Relaxed surfaces of TiLiO2 (I41/amd)

Miller indices refer to the conventional cell with roughly a = 4.0 Å, c = 8.6 Å. A slab's termination, or an adsorbate's site, needn't be the most stable one. Unless it was free, the lattice is the bulk crystal's, which may come from another functional.

A (100) slab (20 Li, 40 O and 20 Ti atoms), relaxed in RPBE:
80
Lattice="8.206 0 0 0 8.6144 0 0 0 22.906" pbc="T T F"
O 0.001 6.598 7.198
O 4.104 6.598 7.198
O 2.052 8.478 7.198
O 6.155 8.478 7.198
O 0 2.025 7.304
O 4.103 2.025 7.304
Li 2.052 2.305 7.251
Li 6.155 2.305 7.251
Li 0.001 4.155 7.251
Li 4.104 4.155 7.251
O 2.051 4.436 7.304
O 6.155 4.436 7.304
Ti 0 0.072 7.469
Ti 4.103 0.072 7.469
Ti 2.051 6.389 7.469
Ti 6.155 6.389 7.469
O 0 0.009 9.381
Li 2.051 0.037 9.439
O 4.103 0.009 9.381
Li 6.154 0.037 9.439
Ti 0 2.158 9.407
O 2.052 2.159 9.368
Ti 4.103 2.158 9.407
O 6.155 2.159 9.368
O 0 4.302 9.368
Ti 2.052 4.303 9.407
O 4.103 4.302 9.368
Ti 6.155 4.303 9.407
Li 0 6.424 9.439
Li 4.103 6.424 9.439
O 2.052 6.451 9.381
O 6.155 6.451 9.381
Ti 0 0.037 11.453
Ti 4.103 0.037 11.453
O 0 2.183 11.453
Li 2.052 2.181 11.453
O 4.103 2.183 11.453
Li 6.155 2.181 11.453
Li 0 4.28 11.453
O 2.052 4.278 11.453
Li 4.103 4.28 11.453
O 6.155 4.278 11.453
Ti 2.052 6.424 11.453
Ti 6.155 6.424 11.453
O 0 6.473 11.453
O 4.103 6.473 11.453
O 2.052 8.602 11.453
O 6.155 8.602 11.453
O 0 0.009 13.525
Li 2.052 0.037 13.467
O 4.103 0.009 13.525
Li 6.155 0.037 13.467
Ti 0 2.158 13.499
O 2.052 2.159 13.538
Ti 4.103 2.158 13.499
O 6.155 2.159 13.538
O 0 4.302 13.538
Ti 2.051 4.303 13.499
O 4.103 4.302 13.538
Ti 6.154 4.303 13.499
Li 0 6.424 13.467
Li 4.103 6.424 13.467
O 2.051 6.451 13.525
O 6.154 6.451 13.525
Ti 0 0.072 15.437
Ti 4.103 0.072 15.437
Ti 2.052 6.389 15.437
Ti 6.155 6.389 15.437
O 0 2.025 15.602
O 4.103 2.025 15.602
O 2.052 4.436 15.602
O 6.155 4.436 15.602
Li 2.051 2.305 15.655
Li 6.154 2.305 15.655
Li -0.001 4.155 15.655
Li 4.102 4.155 15.655
O -0.001 6.598 15.708
O 4.102 6.598 15.708
O 2.051 8.478 15.708
O 6.154 8.478 15.708

A (100) slab with H added as an adsorbate (1 H, 20 Li, 40 O and 20 Ti atoms), relaxed in RPBE with the first 48 atoms held:
81
Lattice="8.206 0 0 0 8.6144 0 0 0 22.906" pbc="T T F"
O 0.001 6.598 5.948
O 4.104 6.598 5.948
O 2.052 8.478 5.948
O 6.155 8.478 5.948
Li 2.052 2.305 6.001
Li 6.155 2.305 6.001
Li 0.001 4.155 6.001
Li 4.104 4.155 6.001
O 0 2.025 6.054
O 4.103 2.025 6.054
O 2.051 4.436 6.054
O 6.155 4.436 6.054
Ti 0 0.072 6.219
Ti 4.103 0.072 6.219
Ti 2.051 6.389 6.219
Ti 6.155 6.389 6.219
O 0 0.009 8.131
O 4.103 0.009 8.131
O 2.052 2.159 8.118
O 6.155 2.159 8.118
O 0 4.302 8.118
O 4.103 4.302 8.118
O 2.052 6.451 8.131
O 6.155 6.451 8.131
Li 2.051 0.037 8.189
Li 6.154 0.037 8.189
Ti 0 2.158 8.157
Ti 4.103 2.158 8.157
Ti 2.052 4.303 8.157
Ti 6.155 4.303 8.157
Li 0 6.424 8.189
Li 4.103 6.424 8.189
Ti 0 0.037 10.203
Ti 4.103 0.037 10.203
O 0 2.183 10.203
Li 2.052 2.181 10.203
O 4.103 2.183 10.203
Li 6.155 2.181 10.203
Li 0 4.28 10.203
O 2.052 4.278 10.203
Li 4.103 4.28 10.203
O 6.155 4.278 10.203
Ti 2.052 6.424 10.203
Ti 6.155 6.424 10.203
O 0 6.473 10.203
O 4.103 6.473 10.203
O 2.052 8.602 10.203
O 6.155 8.602 10.203
Ti 4.103 2.126 12.211
Ti 0 2.167 12.238
Ti 2.05 4.3 12.238
Ti 6.156 4.301 12.239
Li 0 6.435 12.226
O 0 0.023 12.276
Li 2.105 0.044 12.265
Li 6.1 0.046 12.265
O 4.103 0.064 12.264
O 2.058 2.169 12.275
O 6.148 2.17 12.275
O 0 4.305 12.281
O 4.103 4.269 12.289
O 2.05 6.443 12.274
O 6.155 6.443 12.274
Li 4.103 6.548 12.252
Ti 0 0.067 14.182
Ti 2.057 6.39 14.183
Ti 6.15 6.389 14.183
O 0 2.013 14.335
O 4.103 1.991 14.306
O 2.051 4.445 14.343
O 6.155 4.445 14.344
Li 2.052 2.296 14.428
Li 6.154 2.294 14.427
Li -0.001 4.168 14.408
Li 4.103 4.191 14.391
O 4.102 6.593 14.357
O 8.204 6.596 14.415
O 6.183 8.461 14.449
Ti 4.104 0.089 14.511
O 2.023 8.46 14.451
H 4.104 0.041 16.265

A (100) slab with H added as an adsorbate (1 H, 20 Li, 40 O and 20 Ti atoms), relaxed in RPBE with the first 48 atoms held:
81
Lattice="8.206 0 0 0 8.6144 0 0 0 22.906" pbc="T T F"
O 0.001 6.598 5.948
O 4.104 6.598 5.948
O 2.052 8.478 5.948
O 6.155 8.478 5.948
Li 2.052 2.305 6.001
Li 6.155 2.305 6.001
Li 0.001 4.155 6.001
Li 4.104 4.155 6.001
O 0 2.025 6.054
O 4.103 2.025 6.054
O 2.051 4.436 6.054
O 6.155 4.436 6.054
Ti 0 0.072 6.219
Ti 4.103 0.072 6.219
Ti 2.051 6.389 6.219
Ti 6.155 6.389 6.219
O 0 0.009 8.131
O 4.103 0.009 8.131
O 2.052 2.159 8.118
O 6.155 2.159 8.118
O 0 4.302 8.118
O 4.103 4.302 8.118
O 2.052 6.451 8.131
O 6.155 6.451 8.131
Li 2.051 0.037 8.189
Li 6.154 0.037 8.189
Ti 0 2.158 8.157
Ti 4.103 2.158 8.157
Ti 2.052 4.303 8.157
Ti 6.155 4.303 8.157
Li 0 6.424 8.189
Li 4.103 6.424 8.189
Ti 0 0.037 10.203
Ti 4.103 0.037 10.203
O 0 2.183 10.203
Li 2.052 2.181 10.203
O 4.103 2.183 10.203
Li 6.155 2.181 10.203
Li 0 4.28 10.203
O 2.052 4.278 10.203
Li 4.103 4.28 10.203
O 6.155 4.278 10.203
Ti 2.052 6.424 10.203
Ti 6.155 6.424 10.203
O 0 6.473 10.203
O 4.103 6.473 10.203
O 2.052 8.602 10.203
O 6.155 8.602 10.203
Li 6.165 0.068 12.216
Ti 4.075 2.21 12.247
Ti 2.08 4.25 12.247
Li 8.195 6.393 12.216
O 4.061 0.04 12.263
O 8.199 0.03 12.31
Li 2.002 0.061 12.256
O 2.032 2.146 12.261
Ti 0.01 2.157 12.295
O 6.153 2.216 12.262
O 0.001 4.244 12.262
O 4.122 4.314 12.261
Ti 6.145 4.304 12.295
O 2.093 6.421 12.263
Li 4.152 6.399 12.256
O 6.161 6.431 12.31
Ti 4.117 0.025 14.149
Ti 2.038 6.435 14.149
O 6.045 0.063 14.204
O 0.11 6.398 14.203
O 4.048 2.019 14.279
O 8.197 1.989 14.263
O 2.107 4.442 14.279
O 6.164 4.472 14.264
Ti 6.272 6.582 14.316
Ti 8.089 8.493 14.317
Li 2.016 2.22 14.422
Li 6.161 2.199 14.362
Li 4.139 4.24 14.422
Li 8.199 4.261 14.362
O 4.114 6.64 14.463
O 2.041 8.435 14.463
H 7.183 7.54 15.867
